Relaxed structures: P63/mmc Nb2GaC(0001) on P63/mmc Nb2AlC(0001)

1 cell of Nb2GaC(0001) on 1 of Nb2AlC(0001), with [1-210] along [11-20]; the film is strained by −0.9% and −0.9% in the plane and +0.9% along its normal. The learned potential PET-MAD placed the film on the substrate, for up to three pairs of terminations. DFT then relaxed up to 6 Å on each side of the interface, with the rest of the substrate held and the rest of the film rigid, and the same atoms of each slab alone.

The interface (2 Al, 4 C, 2 Ga and 8 Nb atoms), relaxed in r2SCAN+rVV10:
16
Lattice="3.0966 0 0 -1.5483 2.6817 0 0 0 40.32" pbc="T T F"
Al 0.005 1.786 7.355
Nb 1.547 0.892 9.571
C 3.096 0 10.807
Nb 0 1.788 12.06
Al 1.548 0.894 14.29
Nb -0.006 1.787 16.532
C 1.545 2.679 17.791
Nb 1.557 0.884 19.027
Nb -0.014 1.784 21.532
C 1.543 2.672 22.764
Nb 1.546 0.883 24.017
Ga -0.006 1.779 26.201
Nb 1.542 0.884 28.378
C 1.542 2.671 29.62
Nb -0.006 1.778 30.855
Ga 1.548 0.887 32.973

The strained slab of P63/mmc Nb2GaC(0001) alone (2 C, 2 Ga and 4 Nb atoms), relaxed in r2SCAN+rVV10:
8
Lattice="3.0966 0 0 -1.5483 2.6817 0 0 0 25.6" pbc="T T F"
Nb -0.003 1.747 7.089
C 1.551 2.638 8.252
Nb 1.552 0.85 9.511
Ga 0 1.746 11.706
Nb 1.547 0.851 13.883
C 1.547 2.638 15.125
Nb -0.001 1.745 16.36
Ga 1.553 0.854 18.478

The interface (2 Al, 4 C, 2 Ga and 8 Nb atoms), relaxed in r2SCAN+rVV10:
16
Lattice="3.0966 0 0 -1.5483 2.6817 0 0 0 38.4" pbc="T T F"
Nb 0.003 1.786 6.581
C -1.546 2.679 7.752
Nb 1.553 0.893 9.004
Al 0 1.788 11.239
Nb 1.554 0.889 13.47
C 1.547 2.68 14.709
Nb -0.008 1.79 15.949
Al 1.552 0.887 18.185
Nb -0.008 1.787 20.421
C 1.545 2.677 21.659
Nb 1.55 0.886 22.897
Ga -0.006 1.786 25.08
Nb 1.542 0.89 27.257
C 1.542 2.677 28.499
Nb -0.006 1.784 29.734
Ga 1.547 0.893 31.852

The interface (2 Al, 4 C, 2 Ga and 8 Nb atoms), relaxed in r2SCAN+rVV10:
16
Lattice="3.0966 0 0 -1.5483 2.6817 0 0 0 38.4" pbc="T T F"
Al 0.005 1.786 6.603
Nb 1.547 0.892 8.819
C 3.096 0 10.055
Nb 0 1.788 11.308
Al 1.548 0.894 13.538
Nb -0.008 1.788 15.776
C 1.547 2.678 17.011
Nb 1.553 0.886 18.252
Ga -0.006 1.784 20.423
Nb 1.549 0.885 22.606
C 1.546 2.674 23.835
Nb -0.005 1.782 25.066
Ga 1.542 0.886 27.234
Nb -0.004 1.783 29.412
C 1.546 2.675 30.649
Nb 1.545 0.888 31.817

The strained slab of P63/mmc Nb2GaC(0001) alone (2 C, 2 Ga and 4 Nb atoms), relaxed in r2SCAN+rVV10:
8
Lattice="3.0966 0 0 -1.5483 2.6817 0 0 0 25.6" pbc="T T F"
Ga -0.008 1.779 7.073
Nb 1.541 0.884 9.267
C 1.543 2.67 10.495
Nb -0.006 1.777 11.724
Ga 1.542 0.882 13.894
Nb -0.004 1.779 16.072
C 1.545 2.671 17.309
Nb 1.544 0.884 18.477
